Relaxed structures: Fm-3m Au(100) on C2/c V2Se9(110)

8 cells of Au(100) on 1 of V2Se9(110), with [010] along [001]; the film is strained by +2.7% and −4.0% in the plane and +0.8% along its normal. The learned potential PET-MAD placed the film on the substrate, for up to three pairs of terminations. DFT then relaxed up to 6 Å on each side of the interface, with the rest of the substrate held and the rest of the film rigid, and the same atoms of each slab alone.

The interface (Au48Se54V12), relaxed in r2SCAN+rVV10:
114
Lattice="8.1498 0 0 -0.5548 8.178 0 0 0 50.4" pbc="T T F"
Se 5.01 5.797 7.394
Se 3.109 3.157 8.236
Se 7.029 5.812 8.5
V 5.429 4.095 9.058
Se 5.545 1.676 9.39
Se 1.713 4.207 9.81
Se 1.178 0.809 9.946
Se 2.638 7.87 9.974
Se 7.366 3.017 10.202
V 3.165 2.186 10.579
Se 4.413 4.621 11.013
Se 0.354 6.111 12.071
Se 6.149 7.09 12.08
V 2.14 0.204 12.189
Se 4.249 1.508 12.729
Se 2.251 2.63 12.882
Se 7.84 0.729 13.033
Se 2.791 6.322 13.039
Se 6.31 4.296 14.204
V 7.312 6.608 14.307
Se 1.61 7.539 14.672
Se 0.136 4.526 15.355
Se 5.24 7.455 15.451
Se 3.765 4.442 16.134
V 6.214 5.373 16.499
Se 7.215 7.684 16.602
Se 6.24 3.074 17.772
Se 2.585 5.659 17.766
Se 3.695 1.149 17.973
Se 1.72 2.322 17.994
V 3.792 3.599 18.624
Se 7.421 4.897 18.679
Se 5.003 5.891 18.734
Se 0.928 7.548 20.118
Se 7.214 0.364 20.174
V 2.694 1.662 20.229
Se 4.765 2.939 20.859
Se 2.79 4.113 20.879
Se 0.245 2.188 21.08
Se 3.346 7.78 21.086
Se 6.865 5.755 22.25
V -0.283 8.066 22.354
Se 2.72 0.819 22.719
Se 0.69 5.984 23.402
Se 6.35 0.736 23.498
Se 4.32 5.9 24.181
V 6.768 6.832 24.546
Se 0.175 0.965 24.649
Se 6.748 4.538 25.803
Se 3.187 7.178 25.799
Se 4.127 2.687 25.994
Se 2.18 3.904 26.041
V 4.319 5.095 26.68
Se -0.167 6.32 26.714
Se 5.58 7.339 26.755
Se 2.092 0.834 28.042
Se 7.284 2.065 28.187
V 3.105 3.181 28.268
Se 4.296 0.989 28.832
Se 3.301 5.634 28.918
Se 5.199 4.313 28.974
Se 0.58 3.7 29.088
V 0.563 1.369 29.974
Se 6.542 7.728 30.141
Se 0.634 7.028 30.508
Se 2.698 2.539 30.83
Au -0.126 1.944 32.533
Au 4.268 1.655 32.609
Au 5.928 3.87 32.626
Au 1.751 4.034 32.603
Au 3.852 5.851 32.635
Au 5.726 7.913 32.598
Au -0.338 5.858 32.735
Au 1.725 7.862 32.713
Au 2.018 1.789 34.661
Au 6.112 1.792 34.72
Au 3.917 3.801 34.678
Au 5.829 5.894 34.732
Au 3.679 7.913 34.713
Au -0.432 7.97 34.731
Au -0.147 3.837 34.761
Au 1.773 5.851 34.779
Au -0.008 1.802 36.807
Au 4.062 1.791 36.791
Au 1.916 3.812 36.802
Au 5.959 3.836 36.793
Au -0.284 5.892 36.83
Au 3.806 5.875 36.803
Au 1.629 7.921 36.79
Au 5.682 7.933 36.806
Au 2.035 1.791 38.888
Au 6.11 1.791 38.888
Au -0.141 3.835 38.888
Au 3.934 3.835 38.888
Au 1.758 5.88 38.888
Au 5.833 5.88 38.888
Au -0.418 7.924 38.888
Au 3.656 7.924 38.888
Au -0.007 1.784 40.975
Au 4.068 1.784 40.975
Au 1.891 3.828 40.975
Au 5.966 3.828 40.975
Au -0.285 5.873 40.975
Au 3.79 5.873 40.975
Au 1.614 7.917 40.975
Au 5.689 7.917 40.975
Au 2.03 1.785 43.041
Au 6.105 1.785 43.041
Au -0.146 3.829 43.041
Au 3.929 3.829 43.041
Au 1.753 5.874 43.041
Au 5.828 5.874 43.041
Au -0.423 7.918 43.041
Au 3.651 7.918 43.041

The strained slab of Fm-3m Au(100) alone (Au48), relaxed in r2SCAN+rVV10:
48
Lattice="8.1498 0 0 -0.5548 8.178 0 0 0 24" pbc="T T F"
Au -0.001 1.807 6.832
Au 4.074 1.807 6.832
Au 1.897 3.851 6.832
Au 5.972 3.851 6.832
Au -0.279 5.896 6.832
Au 3.796 5.896 6.832
Au 1.62 7.94 6.832
Au 5.695 7.94 6.832
Au 2.036 1.807 8.876
Au 6.111 1.807 8.876
Au -0.14 3.851 8.876
Au 3.935 3.851 8.876
Au 1.759 5.896 8.876
Au 5.833 5.896 8.876
Au -0.418 7.94 8.876
Au 3.657 7.94 8.876
Au -0.001 1.807 10.955
Au 4.074 1.807 10.955
Au 1.898 3.852 10.955
Au 5.973 3.852 10.955
Au -0.278 5.896 10.955
Au 3.797 5.896 10.955
Au 1.62 7.941 10.955
Au 5.695 7.941 10.955
Au 2.037 1.808 13.037
Au 6.112 1.808 13.037
Au -0.139 3.852 13.037
Au 3.936 3.852 13.037
Au 1.76 5.896 13.037
Au 5.834 5.896 13.037
Au -0.417 7.941 13.037
Au 3.658 7.941 13.037
Au -0.005 1.8 15.124
Au 4.069 1.8 15.124
Au 1.893 3.845 15.124
Au 5.968 3.845 15.124
Au -0.283 5.889 15.124
Au 3.792 5.889 15.124
Au 1.616 7.934 15.124
Au 5.691 7.934 15.124
Au 2.032 1.801 17.19
Au 6.107 1.801 17.19
Au -0.144 3.846 17.19
Au 3.931 3.846 17.19
Au 1.754 5.89 17.19
Au 5.829 5.89 17.19
Au -0.422 7.935 17.19
Au 3.653 7.935 17.19
